Li2PdF3Br (Amm2)

Li2PdF3Br was derived from K2PdF3Br (Amm2; itself a constructed crystal) by replacing K by Li.

PBEsol: plane-wave DFT (our DFT code), gave the structure
HSE06: hybrid DFT (our DFT code), at the PBEsol geometry
SevenNet-0: machine-learned potential, relaxed for itself

Computing times, on virtual CPUs of a shared AMD EPYC server
Method | k-points | One run
PBEsol (our DFT code) | 13×8×8 | 54 s on 1 CPU
OFR2 (VASP) | 13×8×8 | not given
HSE06 (our DFT code) | 12×8×8 | 55 s on 8 CPUs
RPA@r2SCAN (VASP) | n/a | not given
SevenNet-0 | n/a | under 1 s on 1 CPU
PBEsol+DMFT (w2dynamics) | 12×6×6 | not given
One run is the wall time to compute the 7-atom cell from scratch, at fixed geometry with those k-points, plus any analysis of its bands, orbitals and charges, which differs between methods. The RPA's time for a cell covers about twenty starts of its program, on the primitive cell and several k-meshes, which count as one run. DMFT's k-points and times are for primitive cells, which can have fewer atoms, and one run covers its bands and all the iterations of its loop.

The cell's proportions changed by 29% as it relaxed. A machine-learned potential finds that this structure, once disturbed, distorts and gains at least 107 meV per atom. The formation energy's elemental references include the Br2 molecule. HSE06 tends to make a metal's bands too wide and its moments too large, so a GGA is often nearer to measurement. The density of states is a broadened average over interpolated bands, and can be 20% or more from the value at the Fermi level itself. A review of the runs doubts the band gap, density of states and formation energy from HSE06 (our DFT code) and RPA@r2SCAN (VASP), as a missing or small moment may come from starting with too little spin, or none.

data_Li2PdF3Br
_symmetry_space_group_name_H-M 'Amm2'
_symmetry_Int_Tables_number 38
_cell_length_a 2.842
_cell_length_b 8.873
_cell_length_c 7.766
_cell_angle_alpha 90
_cell_angle_beta 90
_cell_angle_gamma 90
loop_
_atom_site_label
_atom_site_fract_x
_atom_site_fract_y
_atom_site_fract_z
F1 0.5 0 0.0154
F2 0.5 0.2311 0.3256
Li1 0 0.3377 0.4299
Br1 0.5 0 0.6136
Pd1 0.5 0 0.3067

Method | Formation energy (eV/atom) | Volume per atom (Å³) | Density of states at E_F (states/eV per atom) | Highest phonon at Γ (cm⁻¹)
PBEsol | −1.791 | 13.99 | 0.43 | 444
HSE06 | n/a | n/a | 0.24 | n/a
SevenNet-0 | −1.805 | 15.15 | n/a | 434

It has no band gap in PBEsol, and the states at the Fermi level are mainly Pd d and Br p. It has none in HSE06 either. r2SCAN in our DFT code has no result, as it relaxes the crystal to another structure. Dynamical mean-field theory (PBEsol+DMFT in w2dynamics; U = 5.2 eV and J = 0.7 eV on Pd d; a static U of 3 eV on Br p and 12 eV on F p) describes the paramagnet at 600 K. Such results depend on U and J, and some true Mott insulators stay metals. The paramagnet is a metal whose quasiparticles are damped, so its mass enhancement is rough. It has a mass enhancement of 3.0 and unscreened d moments of up to 0.8 μB.

At 0 K, PBEsol finds it unstable, with imaginary vibration at the zone centre (down to 50i cm⁻¹). The RPA's numerical error is about 5 meV per atom in a crystal with a clear gap and 15 in one without, or at times three times that, so it doesn't resolve smaller differences. In RPA@r2SCAN (VASP), at the PBEsol geometry and so with some strain energy, this crystal's formation energy from the elements is −1.867 eV/atom.